Relaxed surfaces of CuZn2Ag3 (C2/m)

Miller indices refer to the conventional cell with roughly a = 8.6 Å, b = 3.9 Å, c = 5.6 Å, beta = 106.0°. A slab's termination, or an adsorbate's site, needn't be the most stable one. Unless it was free, the lattice is the bulk crystal's, which may come from another functional.

A (11-2) slab (12 Ag, 4 Cu and 8 Zn atoms), relaxed in r2SCAN:
24
Lattice="4.8104 0 0 -0.144 8.3331 0 0 0 21.3793" pbc="T T F"
Zn 2.343 1.35 7.227
Ag 2.296 4.154 7.242
Ag 4.696 5.661 7.202
Zn 2.308 7.021 7.229
Ag 4.71 2.658 7.297
Cu 0.122 0.005 7.402
Ag 3.237 0.099 9.484
Zn 0.829 1.444 9.542
Cu 3.158 2.806 9.515
Zn 0.665 4.149 9.523
Ag 0.674 6.934 9.605
Ag 3.063 5.48 9.651
Ag 1.627 2.973 11.728
Ag 4.017 1.518 11.774
Zn 3.862 7.008 11.838
Ag 1.598 0.021 11.895
Zn 4.026 4.303 11.856
Cu 1.533 5.646 11.865
Cu 4.713 0.115 13.978
Ag 2.395 4.299 14.138
Ag -0.02 5.795 14.082
Zn 2.382 1.432 14.15
Ag -0.005 2.791 14.178
Zn 2.348 7.103 14.152

A (11-2) slab with H added as an adsorbate (24 Ag, 8 Cu, 1 H and 16 Zn atoms), relaxed in r2SCAN with the first 24 atoms held:
49
Lattice="4.6664 8.3331 0 -9.6209 0 0 0 0 21.3793" pbc="T T F"
Zn -7.278 1.35 5.977
Zn -2.468 1.35 5.977
Ag -4.91 2.658 6.047
Ag -0.1 2.658 6.047
Ag -2.514 4.154 5.992
Ag 2.296 4.154 5.992
Ag -4.925 5.661 5.952
Ag -0.115 5.661 5.952
Zn -2.502 7.021 5.979
Zn 2.308 7.021 5.979
Cu -9.499 0.005 6.152
Cu -4.688 0.005 6.152
Ag -6.384 0.099 8.234
Ag -1.573 0.099 8.234
Zn -8.792 1.444 8.292
Zn -3.982 1.444 8.292
Cu -6.463 2.806 8.265
Cu -1.652 2.806 8.265
Zn -4.146 4.149 8.273
Zn 0.665 4.149 8.273
Ag -1.747 5.48 8.401
Ag 3.063 5.48 8.401
Ag -4.137 6.934 8.355
Ag 0.674 6.934 8.355
Ag -5.586 1.519 10.52
Ag -0.802 1.532 10.54
Ag -3.171 2.985 10.488
Ag 1.633 2.976 10.473
Ag -8.029 0.032 10.628
Ag -3.196 0.014 10.644
Zn -5.572 4.292 10.619
Zn -0.76 4.332 10.586
Cu 1.555 5.645 10.606
Cu -3.245 5.664 10.609
Zn 3.888 6.987 10.56
Zn -0.925 7.052 10.622
Cu -0.105 0.116 12.71
Cu -4.886 0.17 12.801
Ag -4.789 5.795 12.833
Ag 0.014 5.831 12.83
Zn -2.356 1.415 12.925
Zn -7.259 1.47 12.861
Ag -0.014 2.805 12.943
Ag -4.828 2.857 12.945
Ag -2.374 4.346 12.876
Ag 2.392 4.295 12.903
Zn 2.415 7.034 12.856
Zn -2.435 7.133 12.899
H -3.98 1.267 13.743

A (11-2) slab with H added as an adsorbate (24 Ag, 8 Cu, 1 H and 16 Zn atoms), relaxed in r2SCAN with the first 24 atoms held:
49
Lattice="4.6664 8.3331 0 -9.6209 0 0 0 0 21.3793" pbc="T T F"
Zn -7.278 1.35 5.977
Zn -2.468 1.35 5.977
Ag -4.91 2.658 6.047
Ag -0.1 2.658 6.047
Ag -2.514 4.154 5.992
Ag 2.296 4.154 5.992
Ag -4.925 5.661 5.952
Ag -0.115 5.661 5.952
Zn -2.502 7.021 5.979
Zn 2.308 7.021 5.979
Cu -9.499 0.005 6.152
Cu -4.688 0.005 6.152
Ag -6.384 0.099 8.234
Ag -1.573 0.099 8.234
Zn -8.792 1.444 8.292
Zn -3.982 1.444 8.292
Cu -6.463 2.806 8.265
Cu -1.652 2.806 8.265
Zn -4.146 4.149 8.273
Zn 0.665 4.149 8.273
Ag -1.747 5.48 8.401
Ag 3.063 5.48 8.401
Ag -4.137 6.934 8.355
Ag 0.674 6.934 8.355
Ag -5.617 1.52 10.505
Ag -0.782 1.508 10.535
Ag -3.167 2.959 10.492
Ag 1.633 2.995 10.473
Zn -5.574 4.286 10.58
Zn -0.766 4.316 10.594
Cu -3.265 5.623 10.589
Zn -0.955 7.003 10.575
Zn 3.868 7.006 10.574
Ag -8.044 0.007 10.677
Ag -3.208 0.018 10.671
Cu 1.566 5.667 10.651
Cu -4.999 0.104 12.668
Cu -0.059 0.111 12.805
Ag -4.791 5.74 12.793
Ag -0.01 5.803 12.845
Zn -7.249 1.439 12.915
Zn -2.411 1.517 12.881
Ag -4.806 2.761 12.939
Ag 0.028 2.827 12.915
Ag -7.198 4.278 12.92
Ag -2.393 4.284 12.914
Zn 2.374 7.003 12.862
Zn -2.477 7.078 12.919
H -1.48 0.077 13.705

A (11-2) slab with H added as an adsorbate (24 Ag, 8 Cu, 1 H and 16 Zn atoms), relaxed in r2SCAN with the first 24 atoms held:
49
Lattice="4.6664 8.3331 0 -9.6209 0 0 0 0 21.3793" pbc="T T F"
Zn -7.278 1.35 5.977
Zn -2.468 1.35 5.977
Ag -4.91 2.658 6.047
Ag -0.1 2.658 6.047
Ag -2.514 4.154 5.992
Ag 2.296 4.154 5.992
Ag -4.925 5.661 5.952
Ag -0.115 5.661 5.952
Zn -2.502 7.021 5.979
Zn 2.308 7.021 5.979
Cu -9.499 0.005 6.152
Cu -4.688 0.005 6.152
Ag -6.384 0.099 8.234
Ag -1.573 0.099 8.234
Zn -8.792 1.444 8.292
Zn -3.982 1.444 8.292
Cu -6.463 2.806 8.265
Cu -1.652 2.806 8.265
Zn -4.146 4.149 8.273
Zn 0.665 4.149 8.273
Ag -1.747 5.48 8.401
Ag 3.063 5.48 8.401
Ag -4.137 6.934 8.355
Ag 0.674 6.934 8.355
Ag -5.586 1.526 10.491
Ag -0.783 1.505 10.507
Ag -3.173 2.967 10.495
Ag 1.646 2.959 10.495
Zn -5.595 4.287 10.603
Zn -0.769 4.301 10.598
Cu -3.3 5.633 10.585
Cu 1.529 5.634 10.588
Zn -0.935 7.011 10.598
Zn 3.873 7 10.587
Ag -7.987 0.016 10.655
Ag -3.229 0.009 10.677
Cu -0.075 0.099 12.711
Cu -4.965 0.125 12.76
Ag -4.841 5.761 12.83
Ag -0.012 5.803 12.829
Zn -2.492 7.005 12.85
Zn -7.31 1.429 12.92
Zn -2.371 1.452 12.87
Ag -4.791 2.814 12.949
Ag 0.005 2.795 12.937
Ag -2.393 4.283 12.904
Ag 2.381 4.312 12.884
Zn 2.365 7.097 12.897
H -5.695 1.214 13.786

A (11-2) slab with CO added as an adsorbate (24 Ag, 1 C, 8 Cu, 1 O and 16 Zn atoms), relaxed in r2SCAN with the first 24 atoms held:
50
Lattice="4.6664 8.3331 0 -9.6209 0 0 0 0 21.3793" pbc="T T F"
Zn -7.278 1.35 5.977
Zn -2.468 1.35 5.977
Ag -4.91 2.658 6.047
Ag -0.1 2.658 6.047
Ag -2.514 4.154 5.992
Ag 2.296 4.154 5.992
Ag -4.925 5.661 5.952
Ag -0.115 5.661 5.952
Zn -2.502 7.021 5.979
Zn 2.308 7.021 5.979
Cu -9.499 0.005 6.152
Cu -4.688 0.005 6.152
Ag -6.384 0.099 8.234
Ag -1.573 0.099 8.234
Zn -8.792 1.444 8.292
Zn -3.982 1.444 8.292
Cu -6.463 2.806 8.265
Cu -1.652 2.806 8.265
Zn -4.146 4.149 8.273
Zn 0.665 4.149 8.273
Ag -1.747 5.48 8.401
Ag 3.063 5.48 8.401
Ag -4.137 6.934 8.355
Ag 0.674 6.934 8.355
Ag -5.594 1.524 10.506
Ag -3.161 2.974 10.465
Ag 1.638 2.972 10.472
Ag -3.215 0.027 10.611
Ag -0.776 1.479 10.579
Zn -5.58 4.307 10.576
Zn -0.768 4.297 10.583
Cu -3.26 5.636 10.591
Cu 1.533 5.647 10.6
Zn -0.94 7.004 10.565
Zn 3.875 7.023 10.604
Ag -8.037 0.002 10.719
Cu -4.893 0.123 12.697
Zn -7.156 1.487 12.849
Zn -2.457 1.487 12.839
Ag -4.795 5.785 12.79
Ag -0.002 5.793 12.832
Zn 2.322 7.084 12.823
Cu -0.101 0.144 12.9
Ag -4.798 2.815 12.922
Ag 0.023 2.855 12.9
Ag -7.197 4.319 12.88
Ag -2.399 4.298 12.892
Zn -2.389 7.059 12.871
C 0.065 0.207 14.734
O 0.099 0.222 15.874
